Relaxed structures: Fm-3m Li2S(110) on I4/mmm Ba2ZrO4(001)

3 cells of Li2S(110) on 4 of Ba2ZrO4(001), with [001] along [1-10]; the film is strained by +4.5% and −1.5% in the plane and −0.5% along its normal. The learned potential PET-MAD placed the film on the substrate, for up to three pairs of terminations. DFT then relaxed up to 6 Å on each side of the interface, with the rest of the substrate held and the rest of the film rigid, and the same atoms of each slab alone.

The interface (24 Ba, 54 Li, 48 O, 27 S and 12 Zr atoms), relaxed in r2SCAN+rVV10:
165
Lattice="4.1816 4.1816 0 -8.3632 8.3632 0 0 0 50.4" pbc="T T F"
O -0.012 4.186 7.381
O 4.17 4.186 7.381
O -4.193 8.367 7.381
O -0.012 8.367 7.381
Ba -2.087 2.093 7.5
Ba 2.094 2.093 7.5
Ba -6.269 6.275 7.5
Ba -2.087 6.275 7.5
Zr -0.003 0.002 9.446
Zr -4.185 4.184 9.446
O -2.095 4.179 9.449
Zr -0.003 4.184 9.446
O 2.086 4.179 9.449
O -6.277 8.36 9.449
Zr -4.185 8.366 9.446
O -2.095 8.36 9.449
O -0.007 2.093 9.451
O -4.188 6.275 9.451
O -0.007 6.275 9.451
O -4.188 10.457 9.451
Ba 2.088 2.091 11.454
Ba -2.094 6.273 11.454
Ba 2.088 6.273 11.454
Ba -2.094 10.454 11.454
O -0.005 0.008 11.596
O -4.187 4.19 11.596
O -0.005 4.19 11.596
O -4.187 8.371 11.596
O -2.091 2.091 14.059
O 2.091 2.091 14.059
O -6.272 6.272 14.059
O -2.091 6.272 14.059
Ba 0 0 14.195
Ba -4.182 4.182 14.195
Ba 0 4.182 14.195
Ba -4.182 8.363 14.195
Zr -2.091 2.091 16.178
O 0 2.091 16.178
Zr 2.091 2.091 16.178
O -2.091 4.182 16.178
O 2.091 4.182 16.178
Zr -6.272 6.272 16.178
O -4.182 6.272 16.178
Zr -2.091 6.272 16.178
O 0 6.272 16.178
O -6.272 8.363 16.178
O -2.091 8.363 16.178
O -4.182 10.454 16.178
Ba 0 0 18.16
Ba -4.182 4.182 18.16
Ba 0 4.182 18.16
Ba -4.182 8.363 18.16
O -2.091 2.091 18.296
O 2.091 2.091 18.296
O -6.272 6.272 18.296
O -2.091 6.272 18.296
O 4.07 4.084 20.709
O 0.041 4.335 20.77
O -4 8.374 20.79
Ba -2.079 6.297 20.941
Ba 2.044 6.273 20.904
O -0.097 8.299 20.85
Ba -2.074 10.397 20.912
Ba -6.227 10.49 20.86
O -6.257 8.387 22.629
O 0.028 2.097 22.655
O -2.09 4.152 22.823
Zr -8.328 8.383 22.796
Zr -0.019 4.174 22.875
O 2.104 4.229 22.926
O -4.203 6.272 22.902
Zr -4.183 8.348 22.912
O -4.128 10.464 22.909
Zr -4.167 4.188 22.982
O -0.018 6.264 23.099
O -2.09 8.34 23.147
Ba 2.092 2.1 24.642
Ba -6.267 6.286 24.917
Ba 2.104 6.251 24.89
O -8.125 8.553 24.892
O -0.079 3.834 24.951
O -4.58 8.378 24.97
O -3.924 4.338 25.06
Ba -2.058 6.258 25.055
Li 0.342 3.757 26.745
Li -8.125 8.43 26.683
Li -4.576 8.84 26.821
Li -0.043 8.312 26.897
S -2.386 8.538 27.427
S 2.746 2.924 27.48
S 0.233 5.936 27.532
Li 2.059 4.887 28.426
Li -1.594 6.788 28.596
S -6.088 7.899 29.238
Li -1.51 9.748 29.199
Li 1.837 1.838 29.305
S -0.547 2.213 29.267
Li -0.814 4.59 29.32
S -3.222 5.196 29.321
Li -3.753 7.683 29.264
Li -4.246 12.075 29.342
Li 1.266 7.042 29.373
S 2.974 2.98 31.33
Li 0.542 3.303 31.311
Li 2.656 5.415 31.314
S 0.204 5.787 31.285
Li -2.248 6.148 31.339
Li -0.146 8.298 31.302
S -2.572 8.576 31.295
Li -5.04 8.919 31.281
Li -2.882 11 31.307
Li 1.946 1.948 33.304
S -0.493 2.296 33.304
Li 4.037 4.039 33.304
Li -0.842 4.736 33.304
S -3.281 5.084 33.304
Li 1.249 6.827 33.304
Li -3.629 7.524 33.304
S -6.069 7.872 33.304
Li -1.538 9.614 33.304
S 2.992 2.993 35.295
Li 0.552 3.342 35.295
Li 2.643 5.433 35.295
S 0.204 5.781 35.295
Li -2.235 6.13 35.295
Li -0.145 8.22 35.295
S -2.584 8.569 35.295
Li -5.023 8.917 35.295
Li -2.932 11.008 35.295
Li 1.946 1.948 37.285
S -0.493 2.296 37.285
Li 4.037 4.039 37.285
Li -0.842 4.736 37.285
S -3.281 5.084 37.285
Li 1.249 6.827 37.285
Li -3.629 7.524 37.285
S -6.069 7.872 37.285
Li -1.538 9.614 37.285
S 2.991 2.992 39.241
S 0.204 5.78 39.241
S -2.584 8.568 39.241
Li 0.553 3.339 39.266
Li 2.645 5.434 39.265
Li -2.235 6.127 39.266
Li -0.143 8.222 39.265
Li -5.022 8.915 39.266
Li -2.931 11.009 39.265
Li 1.958 1.958 41.237
Li 4.019 4.021 41.24
Li -0.83 4.746 41.237
Li 1.232 6.809 41.24
Li -3.618 7.533 41.237
Li -1.556 9.596 41.24
S -0.495 2.294 41.302
S -3.282 5.082 41.302
S -6.07 7.869 41.302
Li 0.668 3.458 43.143
Li 2.519 5.309 43.141
Li -2.119 6.246 43.143
Li -0.269 8.096 43.141
Li -4.907 9.034 43.143
Li -3.057 10.884 43.141
S 2.989 2.989 43.18
S 0.202 5.776 43.18
S -2.586 8.564 43.18

The strained slab of Fm-3m Li2S(110) alone (54 Li and 27 S atoms), relaxed in r2SCAN+rVV10:
81
Lattice="4.1816 4.1816 0 -8.3632 8.3632 0 0 0 28.8" pbc="T T F"
S 0.218 5.782 6.517
S -2.568 8.57 6.517
S -5.357 11.357 6.516
Li 0.685 3.463 6.557
Li 2.537 5.315 6.554
Li -2.105 6.25 6.551
Li -0.253 8.1 6.562
Li -4.891 9.037 6.554
Li -3.041 10.889 6.556
S -0.477 2.3 8.393
S -3.264 5.088 8.393
S -6.053 7.875 8.393
Li -0.815 4.751 8.456
Li 1.256 6.816 8.456
Li -3.599 7.538 8.457
Li -1.534 9.608 8.455
Li -6.388 10.325 8.456
Li -4.322 12.394 8.454
Li 0.568 3.344 10.429
Li 2.66 5.437 10.429
Li -2.22 6.132 10.43
Li -0.128 8.226 10.429
Li -5.008 8.921 10.43
Li -2.914 11.014 10.428
S 0.221 5.785 10.454
S -2.567 8.573 10.454
S -5.355 11.361 10.454
S -0.476 2.302 12.408
Li -0.825 4.742 12.408
S -3.264 5.09 12.408
Li 1.266 6.832 12.408
Li -3.613 7.529 12.408
S -6.052 7.878 12.408
Li -1.522 9.62 12.408
Li -6.4 10.317 12.408
Li -4.309 12.408 12.408
Li 0.569 3.348 14.399
Li 2.66 5.439 14.399
S 0.221 5.787 14.399
Li -2.219 6.135 14.399
Li -0.128 8.226 14.399
S -2.567 8.575 14.399
Li -5.006 8.923 14.399
Li -2.916 11.014 14.399
S -5.355 11.362 14.399
S -0.476 2.302 16.389
Li -0.825 4.742 16.389
S -3.264 5.09 16.389
Li 1.266 6.832 16.389
Li -3.613 7.529 16.389
S -6.052 7.878 16.389
Li -1.522 9.62 16.389
Li -6.4 10.317 16.389
Li -4.309 12.408 16.389
S 0.22 5.786 18.345
S -2.567 8.573 18.345
S -5.355 11.361 18.345
Li 0.57 3.345 18.37
Li 2.661 5.44 18.369
Li -2.218 6.133 18.37
Li -0.126 8.227 18.369
Li -5.006 8.921 18.37
Li -2.914 11.015 18.369
Li -0.814 4.751 20.341
Li 1.248 6.814 20.344
Li -3.601 7.539 20.341
Li -1.54 9.602 20.344
Li -6.389 10.327 20.341
Li -4.327 12.39 20.344
S -0.478 2.3 20.407
S -3.266 5.087 20.407
S -6.053 7.875 20.407
Li 0.685 3.464 22.247
Li 2.536 5.314 22.245
Li -2.103 6.252 22.247
Li -0.252 8.102 22.245
Li -4.891 9.04 22.247
Li -3.04 10.89 22.245
S 0.218 5.782 22.284
S -2.57 8.57 22.284
S -5.357 11.358 22.284
